Relaxed structures: R-3c Zr3O(10-11) on I4/mmm Pt2Si(112)

3 cells of Zr3O(10-11) on 4 of Pt2Si(112), with [2-31-1] along [02-1]; the film is strained by +2.5% and −3.7% in the plane and +1.2% along its normal. The learned potential PET-MAD placed the film on the substrate, for up to three pairs of terminations. DFT then relaxed up to 6 Å on each side of the interface, with the rest of the substrate held and the rest of the film rigid, and the same atoms of each slab alone.

The interface (15 O, 48 Pt, 24 Si and 45 Zr atoms), relaxed in r2SCAN+rVV10:
132
Lattice="8.1529 5.569 0 -8.1529 5.569 0 0 0 35.84" pbc="T T F"
Si -1.662 2.789 6.624
Si 2.414 2.789 6.624
Si -1.663 8.358 6.624
Si 2.414 8.358 6.624
Pt 0.376 1.43 6.738
Pt -3.699 4.143 6.741
Pt 0.377 4.143 6.741
Pt 4.454 4.143 6.741
Pt -3.7 6.999 6.738
Pt 0.376 6.999 6.738
Pt 4.453 6.999 6.738
Pt 0.377 9.712 6.741
Si -7.79 5.573 8.629
Si -3.714 5.573 8.629
Si 0.363 5.573 8.629
Si 4.439 5.572 8.629
Pt -1.672 1.387 8.695
Pt -5.749 4.186 8.699
Pt -1.672 4.186 8.699
Pt 2.404 4.186 8.699
Pt -5.748 6.956 8.695
Pt -1.672 6.956 8.695
Pt 2.404 6.956 8.695
Pt -1.672 9.755 8.699
Pt 0.334 1.393 10.689
Si -1.706 2.785 10.682
Si 2.37 2.785 10.682
Pt -3.743 4.177 10.689
Pt 0.334 4.177 10.689
Pt 4.41 4.177 10.689
Pt -3.742 6.962 10.689
Pt 0.334 6.962 10.689
Pt 4.411 6.962 10.689
Si -1.706 8.354 10.682
Si 2.37 8.354 10.682
Pt 0.334 9.746 10.689
Pt -1.711 1.399 12.692
Pt -5.791 4.18 12.656
Pt -1.711 4.171 12.698
Pt 2.363 4.181 12.692
Si 4.42 5.537 12.714
Si -7.822 5.562 12.689
Si -3.735 5.609 12.714
Si 0.329 5.577 12.709
Pt -5.792 6.973 12.722
Pt 2.39 6.961 12.69
Pt -1.703 9.726 12.705
Pt -1.693 6.972 12.759
Pt -3.785 4.141 14.578
Pt 0.327 9.628 14.635
Pt 0.223 1.39 14.679
Pt 0.31 4.122 14.705
Pt 4.464 4.096 14.726
Pt -3.758 6.934 14.739
Pt 4.471 6.927 14.684
Si 2.373 2.869 14.773
Pt 0.413 6.912 14.764
Si 2.418 8.293 14.769
Si -1.775 2.832 14.931
Si -1.668 8.263 14.939
Si -7.818 5.378 16.519
Pt -5.876 6.877 16.535
Si 4.662 5.48 16.599
Si -0.295 5.563 16.557
Pt -5.585 4.22 16.713
Pt -2.457 4.587 16.896
Pt 2.724 7.061 16.91
Pt -2.302 7.494 17.173
Zr -0.074 2.711 17.357
Pt -2.647 2.003 17.497
Zr 3.575 3.255 17.817
Zr 0.389 8.271 17.788
Pt 6.65 5.048 17.951
Si -4.193 5.906 18.019
Pt 1.318 5.169 18.222
Zr -6.798 5.575 19.088
Zr -1.354 5.759 19.161
Zr 3.955 5.829 19.239
O 0.316 1.85 19.299
Zr -4.301 3.363 19.29
O 1.582 8.982 19.671
Zr -2.024 9.061 20.061
Zr -1.519 1.361 20.239
Zr 0.834 3.642 20.258
Zr -4.219 6.638 20.64
O -2.22 7.045 20.579
Zr 1.378 6.954 20.579
O 5.13 5.374 21.069
O -0.265 5.358 21.16
O -6.035 5.568 21.209
Zr -1.994 3.993 21.723
Zr 3.401 4.04 21.739
Zr 0.665 9.61 21.716
Zr 4.148 7.164 22.244
Zr -1.242 7.205 22.426
Zr 1.439 1.612 22.506
Zr -4.768 4.651 22.991
Zr 6.134 4.739 22.99
Zr 0.707 4.732 23.133
O -3.049 3.32 23.539
O 2.418 3.348 23.61
O -0.314 8.923 23.587
Zr -1.246 2.075 24.049
Zr -3.964 7.644 24.049
Zr 1.471 7.644 24.049
Zr -2.088 5.118 24.738
Zr 3.347 5.118 24.738
Zr 0.629 10.687 24.738
Zr 1.455 2.596 25.493
Zr -1.263 8.165 25.493
Zr 4.172 8.165 25.493
O -0.31 1.31 25.916
O -3.028 6.879 25.916
O 2.407 6.879 25.916
Zr -4.793 5.582 26.355
Zr 0.642 5.582 26.355
Zr 6.077 5.582 26.355
Zr -1.21 3.077 27.182
Zr 4.225 3.077 27.182
Zr 1.507 8.646 27.182
Zr 0.626 0.539 27.791
Zr -2.091 6.109 27.791
Zr 3.344 6.109 27.791
O -5.76 4.895 28.303
O -0.325 4.895 28.303
O 5.11 4.895 28.303
Zr -4.045 3.456 28.616
Zr 1.391 3.456 28.616
Zr -1.327 9.025 28.616
Zr -4.666 6.512 29.284
Zr 0.769 6.512 29.284
Zr 6.204 6.512 29.284

The strained slab of R-3c Zr3O(10-11) alone (15 O and 45 Zr atoms), relaxed in r2SCAN+rVV10:
60
Lattice="8.1529 5.569 0 -8.1529 5.569 0 0 0 24" pbc="T T F"
Zr -1.983 2.957 6.648
Zr 3.452 2.957 6.648
Zr 0.735 8.526 6.648
O -0.247 1.917 6.924
O -2.965 7.486 6.924
O 2.471 7.486 6.924
Zr -6.781 6.182 7.361
Zr -1.345 6.182 7.361
Zr 4.09 6.182 7.361
Zr -4.882 3.561 8.123
Zr 0.554 3.561 8.123
Zr -2.164 9.13 8.123
Zr -1.283 1.028 8.755
Zr -4.001 6.597 8.755
Zr 1.435 6.597 8.755
O -5.768 5.369 9.181
O -0.333 5.369 9.181
O 5.102 5.369 9.181
Zr -2.084 4.049 9.649
Zr 3.351 4.049 9.649
Zr 0.633 9.618 9.649
Zr 1.458 1.557 10.393
Zr -1.26 7.126 10.393
Zr 4.175 7.126 10.393
Zr -4.794 4.617 11.121
Zr 0.641 4.617 11.121
Zr 6.076 4.616 11.121
O -3.035 3.309 11.581
O 2.4 3.309 11.581
O -0.318 8.878 11.581
Zr -1.274 2.025 12.054
Zr -3.991 7.594 12.054
Zr 1.444 7.594 12.054
Zr -2.116 5.068 12.743
Zr 3.319 5.067 12.743
Zr 0.602 10.636 12.743
Zr 1.427 2.546 13.498
Zr -1.29 8.115 13.498
Zr 4.145 8.115 13.498
O -0.338 1.26 13.921
O -3.055 6.829 13.921
O 2.38 6.829 13.921
Zr -4.821 5.532 14.36
Zr 0.615 5.532 14.36
Zr 6.05 5.532 14.36
Zr -1.238 3.027 15.187
Zr 4.198 3.027 15.187
Zr 1.48 8.596 15.187
Zr 0.599 0.489 15.795
Zr -2.119 6.058 15.795
Zr 3.317 6.058 15.795
O -5.788 4.845 16.308
O -0.352 4.845 16.308
O 5.083 4.845 16.308
Zr -4.072 3.406 16.62
Zr 1.363 3.406 16.62
Zr -1.354 8.975 16.62
Zr -4.694 6.462 17.288
Zr 0.741 6.462 17.288
Zr 6.177 6.462 17.288

The interface (15 O, 48 Pt, 24 Si and 45 Zr atoms), relaxed in r2SCAN+rVV10:
132
Lattice="8.1529 5.569 0 -8.1529 5.569 0 0 0 35.84" pbc="T T F"
Si -1.662 2.789 6.673
Si 2.414 2.789 6.673
Si -1.663 8.358 6.673
Si 2.414 8.358 6.673
Pt 0.376 1.43 6.786
Pt -3.699 4.143 6.789
Pt 0.377 4.143 6.789
Pt 4.454 4.143 6.789
Pt -3.7 6.999 6.786
Pt 0.376 6.999 6.786
Pt 4.453 6.999 6.786
Pt 0.377 9.712 6.789
Pt -1.672 1.387 8.744
Pt -5.749 4.186 8.747
Pt -1.672 4.186 8.747
Pt 2.404 4.186 8.747
Si -7.79 5.573 8.677
Si -3.714 5.573 8.677
Si 0.363 5.573 8.677
Si 4.439 5.572 8.677
Pt -5.748 6.956 8.744
Pt -1.672 6.956 8.744
Pt 2.404 6.956 8.744
Pt -1.672 9.755 8.747
Pt 0.334 1.393 10.738
Si -1.706 2.785 10.73
Si 2.37 2.785 10.73
Pt -3.743 4.177 10.737
Pt 0.334 4.177 10.737
Pt 4.41 4.177 10.737
Pt -3.742 6.962 10.738
Pt 0.334 6.962 10.738
Pt 4.411 6.962 10.738
Si -1.706 8.354 10.73
Si 2.37 8.354 10.73
Pt 0.334 9.746 10.737
Pt -1.688 4.167 12.739
Pt 2.354 4.179 12.698
Si -3.746 5.546 12.721
Pt -5.783 6.943 12.723
Pt -1.688 6.964 12.736
Pt -1.706 1.392 12.795
Pt -5.823 4.165 12.761
Si -7.838 5.539 12.807
Si 0.335 5.59 12.758
Si 4.415 5.591 12.767
Pt 2.354 6.961 12.753
Pt -1.684 9.725 12.77
Pt 4.371 4.113 14.619
Si 2.383 2.765 14.737
Pt -3.721 4.047 14.651
Pt 0.35 4.153 14.735
Pt -3.701 6.902 14.675
Pt 0.379 1.372 14.758
Pt 4.359 6.882 14.8
Pt 0.279 6.994 14.804
Si 2.314 8.33 14.804
Si -1.67 2.822 14.851
Si -1.726 8.319 14.92
Pt 0.281 9.753 14.893
Pt 2.52 4.372 16.647
Si -3.356 5.273 16.564
Pt -1.647 1.335 16.655
Pt 6.066 4.389 16.69
Si 0.322 5.56 16.651
Pt -5.627 6.965 16.713
Pt -5.639 4.25 16.759
Pt 2.443 7.127 16.967
Pt -2.854 7.429 17.296
Zr 0.456 2.769 17.572
Si 4.215 5.643 17.841
Zr -3.369 2.856 17.94
Zr -0.377 8.276 17.867
Pt -1.465 5.127 18.162
Si -7.003 5.531 18.2
Zr -4.296 5.874 19.146
Zr 1.425 5.634 19.16
Zr 6.744 5.803 19.193
Zr 4.578 3.414 19.407
O 1.145 3.514 19.529
O -4.25 3.78 19.623
O -1.523 9.201 19.603
Zr 1.929 8.927 19.771
O 0.322 7.441 19.96
O -2.446 1.995 20.214
Zr -0.798 3.368 20.173
O -5.083 7.586 20.336
Zr 4.031 6.228 20.739
Zr -1.451 6.36 20.727
Zr -6.9 6.354 20.814
Zr 2.162 3.797 21.486
Zr -3.422 3.919 21.549
Zr -0.723 9.45 21.536
Zr 1.316 6.884 22.097
Zr -1.461 1.299 22.244
Zr -4.111 6.94 22.171
O 3.053 5.568 22.648
O -7.816 5.58 22.674
O -2.379 5.622 22.671
Zr -6.07 4.273 23.139
Zr -0.64 4.324 23.16
Zr 4.821 4.297 23.171
Zr 1.258 1.79 23.859
Zr -1.46 7.359 23.859
Zr 3.976 7.359 23.859
Zr -3.348 4.851 24.557
Zr 2.087 4.851 24.557
Zr -0.63 10.421 24.557
O -5.108 3.548 25.01
O 0.327 3.548 25.01
O -2.391 9.117 25.01
Zr -1.426 2.221 25.529
Zr -4.143 7.79 25.529
Zr 1.292 7.79 25.529
Zr -6.059 5.302 26.253
Zr -0.624 5.302 26.253
Zr 4.811 5.302 26.253
Zr -4.132 2.845 26.879
Zr 1.303 2.845 26.879
Zr -1.415 8.414 26.879
O -5.144 7.089 27.432
O 0.292 7.089 27.432
O 5.727 7.089 27.432
Zr -3.335 5.692 27.909
Zr 2.1 5.692 27.909
Zr 7.536 5.692 27.909
Zr -1.253 3.21 28.5
Zr 4.182 3.21 28.5
Zr 1.464 8.779 28.5
Zr -6.248 6.449 29.176
Zr -0.813 6.449 29.176
Zr 4.622 6.449 29.176

The strained slab of R-3c Zr3O(10-11) alone (15 O and 45 Zr atoms), relaxed in r2SCAN+rVV10:
60
Lattice="8.1529 5.569 0 -8.1529 5.569 0 0 0 25.6" pbc="T T F"
O -4.676 4.187 7.21
O 0.76 4.187 7.21
O -1.958 9.756 7.21
Zr -3.511 2.648 7.721
Zr 1.925 2.648 7.721
Zr -0.793 8.217 7.721
Zr -4.078 5.844 8.301
Zr 1.357 5.844 8.301
Zr 6.793 5.844 8.301
Zr -0.698 3.462 8.738
Zr 4.737 3.462 8.738
Zr 2.02 9.031 8.738
O -2.363 1.987 9.443
O -5.08 7.556 9.443
O 0.355 7.556 9.443
Zr -6.82 6.216 10.016
Zr -1.385 6.215 10.016
Zr 4.051 6.215 10.016
Zr -3.363 3.784 10.641
Zr 2.072 3.784 10.641
Zr -0.645 9.353 10.641
Zr -1.367 1.301 11.313
Zr -4.085 6.87 11.313
Zr 1.35 6.87 11.313
O -7.801 5.502 11.863
O -2.365 5.502 11.863
O 3.07 5.502 11.863
Zr -6.039 4.202 12.352
Zr -0.604 4.202 12.352
Zr 4.831 4.202 12.352
Zr 1.303 1.695 13.038
Zr -1.415 7.264 13.038
Zr 4.021 7.264 13.038
Zr -3.303 4.757 13.736
Zr 2.132 4.757 13.736
Zr -0.585 10.326 13.736
O 0.372 3.453 14.189
O -2.346 9.022 14.189
O 3.089 9.022 14.189
Zr -1.381 2.126 14.709
Zr -4.098 7.695 14.709
Zr 1.337 7.695 14.709
Zr -6.014 5.208 15.432
Zr -0.579 5.208 15.432
Zr 4.856 5.208 15.432
Zr 1.348 2.75 16.058
Zr -1.37 8.319 16.058
Zr 4.066 8.319 16.058
O -5.098 6.994 16.611
O 0.337 6.994 16.611
O 5.772 6.994 16.611
Zr -3.29 5.598 17.088
Zr 2.146 5.598 17.088
Zr 7.581 5.598 17.088
Zr -1.208 3.115 17.678
Zr 4.227 3.115 17.678
Zr 1.51 8.684 17.678
Zr -6.203 6.354 18.355
Zr -0.768 6.354 18.355
Zr 4.667 6.354 18.355

The interface (15 O, 48 Pt, 24 Si and 45 Zr atoms), relaxed in r2SCAN+rVV10:
132
Lattice="8.1529 5.569 0 -8.1529 5.569 0 0 0 35.84" pbc="T T F"
Si -1.662 2.789 6.795
Si 2.414 2.789 6.795
Si -1.663 8.358 6.795
Si 2.414 8.358 6.795
Pt 0.376 1.43 6.908
Pt -3.699 4.143 6.911
Pt 0.377 4.143 6.911
Pt 4.454 4.143 6.911
Pt -3.7 6.999 6.908
Pt 0.376 6.999 6.908
Pt 4.453 6.999 6.908
Pt 0.377 9.712 6.911
Si -7.79 5.573 8.799
Si -3.714 5.573 8.799
Si 0.363 5.573 8.799
Si 4.439 5.572 8.799
Pt -1.672 1.387 8.866
Pt -5.749 4.186 8.869
Pt -1.672 4.186 8.869
Pt 2.404 4.186 8.869
Pt -5.748 6.956 8.866
Pt -1.672 6.956 8.866
Pt 2.404 6.956 8.866
Pt -1.672 9.755 8.869
Pt 0.334 1.393 10.86
Si -1.706 2.785 10.852
Si 2.37 2.785 10.852
Pt -3.743 4.177 10.859
Pt 0.334 4.177 10.859
Pt 4.41 4.177 10.859
Pt -3.742 6.962 10.86
Pt 0.334 6.962 10.86
Pt 4.411 6.962 10.86
Si -1.706 8.354 10.852
Si 2.37 8.354 10.852
Pt 0.334 9.746 10.859
Pt -5.767 4.175 12.849
Pt -1.698 6.954 12.797
Pt -1.734 9.755 12.845
Pt -1.669 1.417 12.944
Pt 2.362 4.149 12.908
Pt -1.672 4.16 12.905
Si 0.348 5.505 12.875
Si -7.821 5.638 12.91
Si -3.735 5.553 12.851
Si 4.408 5.596 12.859
Pt -5.811 6.963 12.887
Pt 2.364 6.958 12.862
Pt -3.697 7.1 14.72
Pt 0.307 9.716 14.709
Pt 4.397 4.219 14.83
Pt 0.223 6.923 14.771
Pt 4.402 7.029 14.839
Pt -3.666 4.216 14.856
Si 2.36 8.349 14.919
Pt 0.366 4.113 15.028
Si -1.697 8.36 14.951
Si 2.343 2.69 15.057
Si -1.65 2.8 15.098
Pt 0.33 1.321 15.24
Pt -5.931 4.53 16.539
Pt 6.537 4.652 16.594
Si -4.002 5.879 16.611
Pt 2.189 6.506 16.574
Si -0.312 5.614 16.798
Si 4.384 5.634 16.866
Pt 2.706 3.966 17.145
Pt -2.356 1.933 17.34
Si -7.781 5.646 17.53
Pt -0.11 7.906 17.461
Pt -2.375 4.671 17.649
Pt -5.827 7.005 17.757
Zr 0.125 3.056 18.013
Zr -2.821 8.14 17.961
Zr 3.233 8.311 18.184
Zr 1.201 5.652 19.082
Zr 6.448 5.472 19.251
Zr -4.321 5.491 19.381
O 4.744 4.148 19.598
O -6.017 4.166 19.692
O -0.538 4.278 19.703
Zr 2.928 3.018 19.949
Zr 0.296 8.643 19.945
Zr -2.379 2.934 20.032
Zr -1.493 6.045 20.489
Zr -7.055 6.063 20.532
Zr 3.887 5.959 20.719
Zr -2.458 8.942 21.397
Zr 0.299 3.472 21.452
Zr 3.011 8.948 21.473
O -0.671 7.74 21.811
O 2.04 2.187 21.859
O 4.797 7.73 21.891
Zr 6.523 6.431 22.33
Zr -4.377 6.479 22.334
Zr 1.103 6.487 22.32
Zr -2.466 3.952 23.029
Zr 0.232 9.498 23.022
Zr 2.971 3.942 23.062
Zr 1.097 1.396 23.739
Zr -1.611 6.97 23.73
Zr 3.836 6.971 23.791
O -3.381 5.69 24.227
O 2.054 5.69 24.227
O 7.489 5.69 24.227
Zr -5.149 4.369 24.666
Zr 0.286 4.369 24.666
Zr 5.721 4.369 24.666
Zr -1.585 1.857 25.415
Zr -4.303 7.426 25.415
Zr 1.133 7.426 25.415
Zr -2.421 4.915 26.119
Zr 3.014 4.915 26.119
Zr 0.297 10.484 26.119
O -0.689 3.636 26.58
O 4.746 3.636 26.58
O 2.029 9.206 26.58
Zr 1.078 2.399 27.021
Zr -1.639 7.968 27.021
Zr 3.796 7.968 27.021
Zr -5.217 5.418 27.713
Zr 0.218 5.418 27.713
Zr 5.653 5.418 27.713
Zr -1.754 2.873 28.429
Zr 3.682 2.873 28.429
Zr 0.964 8.442 28.429
O 2.097 1.524 28.851
O -0.621 7.093 28.851
O 4.814 7.093 28.851
Zr 0.341 0.46 29.089
Zr -2.376 6.029 29.089
Zr 3.059 6.029 29.089

The strained slab of R-3c Zr3O(10-11) alone (15 O and 45 Zr atoms), relaxed in r2SCAN+rVV10:
60
Lattice="8.1529 5.569 0 -8.1529 5.569 0 0 0 24" pbc="T T F"
Zr 0.432 2.525 6.705
Zr -2.286 8.094 6.705
Zr 3.149 8.094 6.705
Zr -4.41 5.676 7.347
Zr 1.025 5.677 7.346
Zr 6.46 5.677 7.347
O -6.064 4.171 7.652
O -0.629 4.171 7.652
O 4.806 4.17 7.652
Zr -2.417 2.981 8.148
Zr 3.019 2.981 8.148
Zr 0.301 8.55 8.148
Zr -6.965 6.015 8.84
Zr -1.53 6.015 8.84
Zr 3.905 6.015 8.84
Zr -5.072 3.517 9.581
Zr 0.364 3.517 9.581
Zr -2.354 9.086 9.581
O 2.101 2.202 10.068
O -0.617 7.771 10.068
O 4.818 7.771 10.068
Zr -4.296 6.474 10.505
Zr 1.139 6.474 10.505
Zr 6.575 6.474 10.505
Zr -2.397 3.975 11.223
Zr 3.039 3.975 11.223
Zr 0.321 9.544 11.223
Zr 1.157 1.446 11.94
Zr -1.56 7.015 11.94
Zr 3.875 7.015 11.94
O -3.326 5.723 12.418
O 2.109 5.723 12.418
O 7.545 5.723 12.418
Zr -5.094 4.402 12.857
Zr 0.341 4.402 12.857
Zr 5.777 4.402 12.857
Zr -1.53 1.889 13.607
Zr -4.248 7.459 13.607
Zr 1.188 7.459 13.607
Zr -2.366 4.948 14.311
Zr 3.069 4.948 14.311
Zr 0.352 10.517 14.311
O -0.634 3.669 14.772
O 4.801 3.669 14.772
O 2.084 9.238 14.772
Zr 1.134 2.432 15.212
Zr -1.584 8.001 15.212
Zr 3.851 8.001 15.212
Zr -5.162 5.451 15.905
Zr 0.273 5.451 15.905
Zr 5.708 5.451 15.905
Zr -1.698 2.905 16.62
Zr 3.737 2.905 16.62
Zr 1.019 8.474 16.62
O 2.152 1.557 17.043
O -0.566 7.126 17.043
O 4.869 7.126 17.043
Zr 0.397 0.492 17.281
Zr -2.321 6.061 17.281
Zr 3.114 6.061 17.281
